Relaxed structures: amorphous La90Zr10 oxynitride with 39% N

A learned potential made each cell by melting and quenching, and DFT then relaxed it at 0 K.

A cell of the glass, with its volume free (La40N22O35Zr4), relaxed in r2SCAN+rVV10:
101
Lattice="12.3739 0 0 0 12.3739 0 0 0 12.3739" pbc="T T T"
N 8.345 6.908 0.106
La 6.797 10.927 0.291
O 3 0.712 0.429
O 8.843 9.922 0.489
La 10.225 11.871 0.456
La 7.476 2.355 0.649
Zr 6.367 7.364 0.56
O 0 0.268 0.831
La 10.746 5.424 0.82
La 1.236 2.343 0.95
La 3.93 5.051 0.938
La 1.169 7.837 0.97
O 1.822 10.064 1.587
O 8.716 0.865 1.946
N 5.943 3.479 1.925
N 5.599 6.59 2.284
N 2.481 6.498 2.413
La 9.792 8.693 2.394
N 2.734 3.352 2.507
La 4.034 10.416 2.528
La 4.439 1.855 2.594
N 11.717 7.532 2.573
O 10.468 11.074 2.652
N 11.412 4.352 2.896
O 6.575 10.671 2.861
La 0.449 11.503 3.046
La 10.47 2.316 3.227
La 6.983 4.946 3.485
O 2.98 12.179 3.487
O 0.274 1.408 3.588
O 8.434 6.99 3.58
La 1.258 4.841 3.679
Zr 4.036 6.929 3.698
La 8.66 11.817 3.899
N 4.136 8.882 4.219
O 8.896 3.574 4.393
La 6.838 8.65 4.353
La 1.02 8.218 4.478
La 10.255 5.81 4.556
O 8.921 9.706 4.742
O 12.257 10.152 4.825
La 2.183 1.583 4.901
O 4.538 2.381 5.027
O 5.603 6.105 5.121
O 10.066 0.888 5.245
N 2.71 6.317 5.307
N 11.889 6.984 5.894
O 1.712 3.684 6.065
La 3.965 4.526 6.18
La 10.772 9.129 6.472
Zr 11.657 0.304 6.567
N 9.076 5.507 6.648
O 6.463 8.748 6.655
N 1.337 0.521 6.756
La 9.22 2.856 6.84
La 3.992 8.212 6.762
O 1.744 8.758 6.966
La 5.368 1.887 7.22
La 1.207 6.171 7.246
La 7.086 6.298 7.244
O 7.641 1.333 7.493
O 6.011 4.239 7.634
N 11.636 10.977 7.618
N 11.03 1.453 8.132
La 1.868 10.853 8.12
La 1.293 2.417 8.272
La 6.259 10.572 8.321
O 3.681 6.363 8.355
N 3.628 2.838 8.472
La 10.381 6.001 8.491
N 4.225 9.724 8.598
N 0.056 4.607 8.812
N 10.657 8.437 8.888
O 5.462 0.346 9.012
O 9.103 3.78 9.239
La 10.262 11.515 9.349
O 8.114 6.785 9.352
La 4.555 4.568 9.663
La 7.47 1.311 9.835
O 1.983 0.311 9.943
O 7.883 10.705 10.022
Zr 12.145 8.715 10.285
La 10.768 2.809 10.426
O 1.749 9.407 10.381
La 3.909 8.262 10.527
O 6.287 3.129 10.672
La 4.008 1.381 10.787
La 1.141 5.211 10.821
La 8.95 8.556 10.811
La 7.762 5.072 10.886
O 9.475 0.882 11.012
N 11.446 10.448 11.145
O 3.075 3.598 11.495
O 5.572 6.129 11.54
N 11.912 7.079 11.503
O 2.728 6.696 11.803
La 1.461 11.399 11.821
O 6.169 0.667 12.006
N 12.229 3.831 12.087
O 9.203 3.793 12.25
N 5.414 9.126 12.304

A cell of the glass, with its volume free (La38N22O34Zr5), relaxed in r2SCAN+rVV10:
99
Lattice="12.2208 0 0 0 12.2208 0 0 0 12.2208" pbc="T T T"
O 10.76 2.457 0.117
N 5.73 0.935 0.228
La 8.12 5.745 0.161
O 2.947 2.329 0.512
La 5.169 8.85 0.629
La 5.259 3.295 0.709
La 11.511 6.804 0.712
N 1.358 11.941 0.726
La 1.554 9.576 0.831
La 11.344 0.021 1.158
La 1.023 3.127 1.435
La 3.555 0.262 1.544
La 9.129 9.317 1.612
N 7.364 4.164 1.747
N 11.358 9.892 1.77
La 6.844 12.025 1.944
La 9.403 2.949 2.112
O 0.856 7.648 2.124
O 8.247 7.181 2.212
N 9.034 0.466 2.264
N 4.266 4.584 2.494
O 4.616 7.567 2.592
La 2.524 6.244 2.811
O 10.686 5.156 2.872
N 4.258 10.447 2.918
N 11.731 1.902 3.205
La 6.1 5.745 3.158
O 1.482 4.212 3.537
N 5.588 1.001 3.556
O 2.838 1.118 3.64
La 0.008 8.989 3.977
La 9.242 6.28 4.184
Zr 4.325 8.711 4.286
La 10.069 0.461 4.448
La 3.647 3.29 4.378
O 9.986 8.385 4.406
O 9.23 2.944 4.513
Zr 4.41 11.754 4.499
La 11.687 3.754 4.62
N 2.462 7.992 4.652
La 1.08 0.721 4.974
La 6.856 2.212 4.986
O 5.893 4.299 4.955
O 11.844 11.063 5.108
O 5.512 7.302 5.393
N 5.338 10.363 5.676
O 2.673 11.422 5.725
O 8.567 0.764 6.203
O 11.351 1.902 6.263
N 3.116 4.664 6.323
O 9.828 5.268 6.376
O 12.188 8.22 6.416
La 1.839 6.674 6.724
La 10.059 9.213 6.846
La 5.361 5.35 6.906
N 5.558 1.568 6.976
La 9.302 2.928 7.026
La 1.388 9.965 7.128
O 1.779 1.434 7.168
La 5.579 8.762 7.389
La 7.036 11.826 7.471
La 3.749 0.152 7.723
O 7.86 9.673 7.764
O 7.389 4.106 7.866
O 11.396 10.61 8.093
N 2.938 8.315 8.175
La 11.925 0.736 8.328
La 2.458 3.451 8.315
La 8.892 5.966 8.533
O 0.934 5.149 8.823
N 6.657 7.006 8.85
O 9.855 8.124 8.899
O 10.163 2.179 9.129
N 5.107 10.519 9.131
La 5.983 2.707 9.213
O 4.288 4.973 9.174
N 2.007 11.057 9.275
O 3.885 1.731 9.519
N 7.156 0.611 9.657
O 0.815 2.135 9.831
Zr 3.411 9.594 9.86
La 7.831 8.915 10.177
Zr 5.411 6.336 10.322
La 11.287 9.54 10.317
La 11.562 3.871 10.5
La 1.943 6.465 10.535
O 9.636 5.233 10.606
La 2.23 0.667 10.907
La 9.071 1.095 10.939
Zr 5.836 11.719 10.94
O 10.587 11.701 11.002
N 3.947 7.724 11.117
O 6.263 4.642 11.179
N 0.631 8.205 11.405
O 6.668 7.402 11.717
O 9.604 8.345 11.829
O 3.905 10.723 11.775
N 7.004 10.442 12.049
N 0.659 5.079 12.199

A cell of the glass, with its volume free (La40N22O35Zr4), relaxed in r2SCAN+rVV10:
101
Lattice="12.2609 0 0 0 12.2609 0 0 0 12.2609" pbc="T T T"
O 1.104 10.202 0.097
O 4.364 2.805 0.235
La 8.963 0.989 0.25
La 2.61 4.563 0.526
O 4.328 11.871 0.714
La 6.325 3.834 0.909
O 7.1 8.665 0.886
O 3.942 8.902 0.96
N 7.647 11.709 1.148
N 11.11 12.025 1.266
O 1.561 6.613 1.391
O 11.26 3.937 1.832
O 4.739 5.516 1.753
O 9.819 7.353 1.998
La 0.29 1.811 2.081
La 3.932 1.421 2.215
La 5.614 10.433 2.19
La 0.638 10.628 2.301
O 2.345 3.296 2.429
La 11.839 6.248 2.661
La 9.235 10.729 2.712
O 1.913 0.257 2.83
La 7.461 7.452 2.939
La 2.967 7.828 2.852
O 5.91 2.74 3
O 5.222 8.528 3.524
O 5.268 12.145 3.752
La 10.048 3.682 3.986
La 4.531 4.519 3.997
O 2.352 9.988 3.979
O 0.79 7.793 4.055
N 8.088 9.229 4.217
N 11.36 1.912 4.269
O 8.642 0.018 4.356
N 11.441 10.356 4.425
O 6.454 6.003 4.635
O 3.322 6.334 4.661
La 6.781 1.552 4.811
N 11.815 4.977 4.78
O 3.2 2.025 4.906
La 3.236 11.95 4.971
La 0.969 3.003 5.275
Zr 0.85 9.568 5.375
La 10.684 0.061 5.525
La 4.998 7.777 5.7
La 9.83 8.365 5.689
O 5.723 3.431 5.828
O 8.743 3.153 5.901
La 7.247 10.82 6.021
La 1.338 6.428 6.094
N 1.314 11.357 6.559
La 7.34 4.966 6.657
O 11.99 8.345 6.698
O 2.683 8.457 6.685
O 2.293 4.303 6.787
N 5.098 0.346 6.867
La 4.004 2.553 7.029
O 8.935 6.705 7.168
N 5.742 9.429 7.231
N 8.934 9.747 7.335
N 8.495 0.392 7.48
N 0.101 2.188 7.504
La 9.9 2.438 7.848
O 5.595 6.329 7.819
Zr 0.75 0.331 8.109
La 4.181 10.876 8.165
O 0.984 6.368 8.522
La 7.401 8.177 8.626
La 0.22 9.401 8.714
La 6.712 1.239 8.845
La 10.698 6.378 8.85
La 3.666 7.66 8.817
Zr 9.251 11.243 8.84
N 11.29 11.738 8.839
N 7.206 3.667 8.862
La 1.252 4.052 8.984
N 3.338 2.924 9.345
O 10.26 4.052 9.521
La 5.009 4.663 9.572
O 1.936 11.946 9.684
O 2.129 8.964 9.857
O 5.044 12.094 10.013
O 8.405 9.675 10.195
N 8.827 6.579 10.285
N 5.105 8.902 10.308
N 8.286 0.236 10.395
N 11.378 8.165 10.36
Zr 8.188 4.605 10.455
O 3.503 6.208 10.772
La 3.225 1.336 10.948
N 0.628 5.001 11.246
N 6.379 5.179 11.316
La 1.114 7.271 11.323
La 6.726 10.827 11.323
La 12.129 11.917 11.359
La 3.298 10.259 11.499
La 11.298 3.598 11.742
La 9.439 8.163 11.797
N 0.793 1.796 11.858
O 8.54 3.408 12.13
La 5.372 7.309 12.081

A cell of the glass, with its volume free (La40N22O35Zr4), relaxed in r2SCAN+rVV10:
101
Lattice="12.2775 0 0 0 12.2775 0 0 0 12.2775" pbc="T T T"
O 8.065 5.155 0.068
O 11.475 5.886 0.117
O 4.275 11.655 0.06
La 3.639 1.73 0.227
La 0.203 3.413 0.188
O 2.438 7.35 0.465
O 2.394 3.909 0.585
La 9.157 0.852 0.956
La 3.174 9.548 1.02
Zr 6.03 11.532 1.146
O 5.29 5.676 1.262
La 6.903 7.396 1.32
O 5.749 1.452 1.407
La 6.551 3.664 1.407
N 5.602 9.482 1.457
O 1.125 10.504 1.912
La 10.138 5.209 2.032
O 10.25 11.31 2.104
O 9.189 7.304 2.245
La 11.114 9.105 2.312
O 3.065 1.4 2.39
O 8.693 3.239 2.44
La 2.051 6.546 2.599
O 0.07 4.983 2.809
La 1.745 3.286 3.135
O 6.596 11.747 3.158
O 12.245 1.762 3.434
O 3.345 8.392 3.394
La 1.466 12.242 3.477
O 6.406 7.385 3.684
O 0.483 7.855 3.691
O 5.938 3.62 3.763
La 5.007 1.211 3.944
La 5.4 9.585 3.855
La 8.895 11.268 4.084
O 9.976 9.322 4.267
N 2.685 5.084 4.447
O 9.799 5.362 4.393
O 3.76 11.423 4.394
La 8.142 3.741 4.676
La 5.005 5.618 4.673
La 8.57 7.498 4.694
N 2.421 2.079 5.156
La 12.066 6.096 5.154
La 2.022 9.179 5.262
O 7.334 9.8 5.403
O 1.042 11.355 5.577
La 11.464 2.066 5.745
N 9.86 0.054 5.926
O 7.367 5.549 6.05
Zr 2.43 3.814 6.266
N 5.652 1.065 6.455
O 9.431 3.036 6.481
N 0.382 4.199 6.526
La 3.093 0.417 6.633
N 10.011 7.371 6.725
N 0.987 7.664 6.937
N 4.26 5.126 7.022
N 3.756 9.209 7.023
La 8.037 1.103 7.091
La 5.671 10.51 7.141
La 8.833 9.826 7.437
La 11.828 11.38 7.401
La 9.453 5.2 7.565
N 2.91 2.534 8.011
La 3.087 7.031 8.002
Zr 11.474 7.902 8.003
O 11.655 1.315 8.061
La 5.086 3.197 8.173
La 6.348 6.67 8.208
N 6.973 8.892 8.389
N 1.653 11.794 8.535
N 10.804 9.662 8.842
La 0.482 4.783 8.937
O 7.53 2.553 8.99
N 8.269 11.853 8.966
N 11.13 6.356 9.283
La 2.892 10.164 9.331
O 5.027 11.142 9.325
N 8.019 5.494 9.393
La 1.285 1.585 9.453
La 10.019 1.763 9.81
O 2.003 6.144 10.023
N 4.835 7.342 10.008
La 6.608 0.538 10.26
N 11.827 3.228 10.387
Zr 7.385 3.936 10.616
La 6.089 9.227 10.553
N 5.389 3.598 10.874
La 9.449 10.387 10.894
La 9.46 6.621 11.042
La 0.552 7.587 11.35
O 1.768 9.738 11.312
N 10.554 0.249 11.479
La 3.913 5.659 11.536
O 8.332 2.35 11.59
O 8.046 8.405 11.561
O 1.419 1.245 11.886
O 11.226 9.215 12.137
N 7.536 11.632 12.089
La 0.277 11.404 12.165

A cell of the glass, with its volume free (La38N22O34Zr5), relaxed in r2SCAN+rVV10:
99
Lattice="12.2851 0 0 0 12.2851 0 0 0 12.2851" pbc="T T T"
La 1.272 3.075 0.223
La 7.468 2.471 0.427
La 9.266 8.785 0.414
O 3.539 4.068 0.561
La 3.711 8.681 0.608
Zr 6.574 10.916 0.591
O 0.192 5.134 0.689
La 5.907 5.824 0.701
La 0.381 10.125 0.71
O 8.257 4.691 0.768
N 6.012 0.589 0.942
La 10.729 0.633 0.867
La 3.542 0.384 0.998
O 2.537 10.654 1.476
La 10.366 5.319 1.662
O 10.969 2.833 1.849
La 1.648 6.359 1.987
N 1.995 2.069 2.15
N 10.861 9.807 2.256
N 7.351 10.022 2.365
O 6.101 2.989 2.843
N 9.035 0.815 2.913
La 3.678 3.4 2.967
N 5.419 6.557 3.027
N 11.916 6.438 3.286
O 2.103 8.239 3.297
O 4.1 0.141 3.443
La 6.403 0.748 3.401
Zr 9.994 2.478 3.582
La 9.224 10.825 3.572
La 3.144 10.326 3.771
O 9.037 4.192 3.937
O 2.263 5.112 3.855
La 12.105 8.74 4.041
La 6.676 8.373 4.173
La 1.202 1.134 4.294
La 6.554 4.816 4.334
N 1.09 10.964 4.467
La 0.155 4.781 4.865
La 3.375 6.877 5.032
O 3.159 2.391 5.085
N 11.352 2.444 5.125
O 4.768 9.11 5.388
O 8.388 9.665 5.49
O 6.245 0.207 5.729
N 7.651 6.625 5.694
O 4.647 5.145 5.833
La 4.068 0.649 6.432
La 9.218 4.616 6.351
O 1.385 0.769 6.64
O 11.583 8.844 6.581
O 11.002 6.071 6.682
O 7.123 3.826 6.767
N 2.295 8.394 6.764
N 1.382 5.365 6.862
La 1.08 10.699 6.872
La 9.166 7.965 6.993
La 3.118 3.784 7.071
La 7.596 11.253 7.148
Zr 0.564 7.282 7.237
La 11.261 1.267 7.344
Zr 4.18 9.322 7.366
La 6.039 5.819 7.747
O 9.068 0.766 7.782
N 3.294 11.096 7.951
O 4.662 1.801 8.344
O 5.918 10.128 8.313
O 4.724 7.717 8.503
O 9.083 9.802 8.549
La 7.397 2.392 8.602
O 9.663 3.962 8.609
N 11.907 11.545 8.709
La 12.016 4.574 8.751
O 0.316 2.385 8.937
N 4.114 4.837 8.872
O 7.861 6.863 8.879
N 0.241 7.274 9.236
O 7.001 0.232 9.403
La 11.229 9.431 9.389
La 1.302 0.53 9.79
La 3.03 6.646 9.762
La 4.874 11.875 9.777
La 9.104 11.787 10.147
La 6.404 8.54 10.283
O 1.172 4.925 10.533
La 4.429 3.32 10.57
N 6.768 3.597 10.663
La 8.599 5.475 10.66
O 3.286 1.189 11.024
Zr 0.122 6.608 11.34
N 4.603 7.108 11.503
N 7.926 10.274 11.506
O 10.842 10.325 11.517
O 9.245 1.281 11.703
N 10.432 6.714 11.775
N 4.911 10.287 11.792
O 7.508 7.232 11.907
O 0.448 0.628 12.002
N 1.294 8.031 12.282

A cell of the glass, with its volume free (La41N23O35Zr4), relaxed in r2SCAN+rVV10:
103
Lattice="12.3895 0 0 0 12.3895 0 0 0 12.3895" pbc="T T T"
La 10.617 11.215 0.041
O 5.172 4.37 0.055
N 10.221 6.312 0.077
O 8.664 9.907 0.213
O 3.882 7.395 0.362
O 12.073 3.273 0.479
N 5.755 10.064 0.525
O 1 6.442 0.619
La 3.045 5.17 0.748
La 7.503 4.486 1.093
N 1.616 9.985 1.071
La 4.563 2.09 1.248
N 12.221 0.401 1.329
La 8.866 7.749 1.422
N 8.455 0.251 1.527
Zr 1.167 2.162 1.58
La 3.963 11.043 1.631
Zr 7.285 10.881 1.66
La 10.346 1.785 1.894
La 11.55 5.262 1.85
La 5.467 7.792 2.05
N 2.693 3.445 2.217
La 1.988 7.913 2.394
N 6.335 3.032 2.549
O 9.493 3.983 2.53
O 2.547 0.574 2.565
O 7.203 6.186 2.773
La 0.812 11.324 2.761
O 3.806 6.103 2.887
N 5.826 11.992 2.871
O 7.502 9.349 2.952
O 10.215 6.907 3.149
O 0.082 2.958 3.311
N 3.998 9.314 3.334
La 7.46 1.184 3.547
O 0.69 6.18 3.61
La 5.362 4.549 3.986
O 0.811 9.268 3.989
O 10.138 1.005 4.188
La 1.908 4.318 4.33
La 8.886 5.383 4.476
La 3.554 0.825 4.781
La 6.04 10.183 4.8
La 11.675 7.721 4.879
N 4.092 3.03 5.189
O 7.537 12.023 5.407
La 11.625 2.26 5.453
La 2.509 9.394 5.648
La 9.825 11.495 5.635
O 6.92 5.002 5.812
N 1.652 1.517 6.064
O 4.384 11.156 6.097
O 10.052 3.858 6.179
O 9.916 6.7 6.173
O 10.738 9.464 6.153
O 6.897 8.526 6.485
O 1.391 4.727 6.793
O 0.745 7.811 6.801
O 11.457 0.301 6.858
O 3.739 7.878 6.942
La 5.844 6.667 7.19
La 3.428 2.991 7.424
La 9.04 8.527 7.451
N 1.632 10.858 7.524
La 6.904 0.209 7.737
Zr 1.089 0.476 7.696
La 8.209 3.657 7.711
La 11.34 5.5 7.732
O 9.002 10.979 7.805
La 2.23 6.484 8.199
La 12.292 9.464 8.33
La 3.998 10.14 8.419
N 5.271 1.87 8.508
N 8.433 1.603 8.928
N 6.919 5.581 9.011
La 10.348 0.166 9.062
O 2.587 1.233 9.057
O 9.84 4.447 9.12
N 10.449 7.427 9.146
N 12.341 1.673 9.402
N 3.613 4.696 9.413
N 5.86 11.422 9.448
O 1.4 8.192 9.719
O 0.342 5.237 9.786
N 4.838 8.476 9.921
Zr 4.429 0.474 10.027
La 5.774 3.463 10.131
La 1.64 3.298 10.19
La 8.835 6.144 10.44
O 11.763 10.827 10.357
N 3.11 11.257 10.659
La 10.687 3.002 10.822
La 5.206 6.435 10.777
La 6.683 9.657 10.885
La 12.111 7.057 11.104
La 1.141 12.35 11.148
N 10.111 0.747 11.441
La 2.795 9.085 11.426
La 7.778 1.052 11.491
N 5.34 1.483 11.523
O 8.326 3.311 11.633
O 2.157 1.991 12.135
O 7.129 7.061 12.141
